Relaxed surfaces of Ta2N (P-31m)

Miller indices refer to the conventional cell with roughly a = 5.3 Å, c = 4.9 Å. A slab's termination, or an adsorbate's site, needn't be the most stable one. Unless it was free, the lattice is the bulk crystal's, which may come from another functional.

A (11-21) slab with N added as an adsorbate (N25Ta48), relaxed in r2SCAN with the first 37 atoms held:
73
Lattice="7.232 0 0 -2.8497 14.1806 0 0 0 24.2248" pbc="T T F"
N 7.22 0.016 6.371
N 0.215 3.782 7.225
N 2.164 6.13 7.204
N -1.177 10.832 7.165
Ta -1.45 13.014 7.209
N 0.741 13.197 7.175
Ta 3.289 1.089 7.423
Ta 5.356 3.661 7.387
Ta 0 5.948 7.378
Ta 1.914 8.201 7.351
Ta 3.973 10.684 7.375
Ta 0.425 1.629 7.486
Ta 2.894 13.417 7.468
Ta 4.293 6.31 7.587
Ta -0.941 8.703 7.581
Ta 0.896 11.109 7.617
Ta 2.303 4.036 7.656
N 3.822 2.799 8.527
N 2.403 9.872 8.519
Ta 5.344 1.541 9.472
Ta 3.914 8.64 9.504
Ta -1.321 10.983 9.496
Ta 0.595 13.311 9.498
N 0.246 1.746 9.634
Ta 0.078 3.898 9.557
Ta 1.996 6.241 9.551
N 2.737 13.585 9.624
N 4.151 6.5 9.672
N -1.17 8.817 9.666
Ta -2.37 13.793 9.808
Ta 2.377 2.022 9.899
Ta 4.319 4.346 9.926
Ta -0.956 6.698 9.921
Ta 0.976 9.072 9.91
Ta 2.891 11.445 9.88
N -0.91 12.593 10.832
N 0.507 5.507 10.893
Ta 0.063 1.903 11.816
Ta 3.948 6.653 11.836
Ta -1.364 9.014 11.824
Ta 2.516 13.743 11.804
Ta 1.963 4.312 11.918
Ta 0.543 11.405 11.873
N 2.189 2.183 12.087
N 4.091 4.513 12.095
N 0.765 9.278 12.077
N 2.676 11.602 12.065
Ta 2.342 0.026 12.169
Ta 4.325 2.377 12.244
Ta 6.233 4.785 12.226
Ta 0.913 7.122 12.223
Ta 2.908 9.469 12.24
Ta 4.822 11.888 12.17
N 5.854 1.128 13.173
N 4.428 8.219 13.193
Ta -1.301 6.99 14.106
Ta -2.72 14.074 14.068
Ta 2 2.304 14.234
Ta 0.564 9.409 14.237
Ta 2.51 11.773 14.217
Ta 4.296 0.281 14.286
Ta 6.378 2.827 14.299
Ta 3.932 4.676 14.252
Ta 2.857 7.376 14.313
Ta 4.944 9.92 14.303
N 2.204 0.158 14.507
N 6.077 4.9 14.547
Ta 1.031 5.077 14.514
N 0.769 7.259 14.545
N 4.657 11.993 14.505
Ta -0.392 12.168 14.471
N 1.032 11.01 15.331
N 2.451 3.906 15.354

A (11-21) slab with N added as an adsorbate (N25Ta48), relaxed in r2SCAN with the first 37 atoms held:
73
Lattice="7.232 0 0 -2.8497 14.1806 0 0 0 24.2248" pbc="T T F"
N 7.22 0.016 6.371
N 0.215 3.782 7.225
N 2.164 6.13 7.204
N -1.177 10.832 7.165
Ta -1.45 13.014 7.209
N 0.741 13.197 7.175
Ta 3.289 1.089 7.423
Ta 5.356 3.661 7.387
Ta 0 5.948 7.378
Ta 1.914 8.201 7.351
Ta 3.973 10.684 7.375
Ta 0.425 1.629 7.486
Ta 2.894 13.417 7.468
Ta 4.293 6.31 7.587
Ta -0.941 8.703 7.581
Ta 0.896 11.109 7.617
Ta 2.303 4.036 7.656
N 3.822 2.799 8.527
N 2.403 9.872 8.519
Ta 5.344 1.541 9.472
Ta 3.914 8.64 9.504
Ta -1.321 10.983 9.496
Ta 0.595 13.311 9.498
N 0.246 1.746 9.634
Ta 0.078 3.898 9.557
Ta 1.996 6.241 9.551
N 2.737 13.585 9.624
N 4.151 6.5 9.672
N -1.17 8.817 9.666
Ta -2.37 13.793 9.808
Ta 2.377 2.022 9.899
Ta 4.319 4.346 9.926
Ta -0.956 6.698 9.921
Ta 0.976 9.072 9.91
Ta 2.891 11.445 9.88
N -0.91 12.593 10.832
N 0.507 5.507 10.893
Ta 0.069 1.89 11.828
Ta 3.935 6.645 11.839
Ta -1.377 9.034 11.817
Ta 0.552 11.406 11.798
Ta 2.51 13.763 11.806
Ta 1.965 4.306 11.915
N 2.2 2.172 12.096
N 4.093 4.512 12.099
N 0.763 9.285 12.077
N 2.673 11.604 12.073
Ta 2.37 0.021 12.17
Ta 4.333 2.385 12.244
Ta 6.235 4.786 12.226
Ta 0.917 7.113 12.23
Ta 2.911 9.461 12.223
Ta 4.833 11.862 12.168
N 5.858 1.13 13.194
N 4.445 8.205 13.164
Ta -1.291 6.995 14.12
Ta -2.705 14.061 14.063
Ta 2.017 2.291 14.238
Ta 0.586 9.409 14.16
Ta 2.538 11.766 14.15
Ta 6.382 2.832 14.305
Ta 3.941 4.659 14.252
Ta 2.835 7.479 14.325
Ta -0.403 12.161 14.337
Ta 4.332 0.292 14.353
Ta 4.843 9.901 14.366
N 2.241 0.15 14.497
N 6.082 4.906 14.545
Ta 1.039 5.074 14.523
N 4.707 11.987 14.504
N 0.757 7.231 14.555
N 2.668 9.655 14.592
N 2.462 3.917 15.36
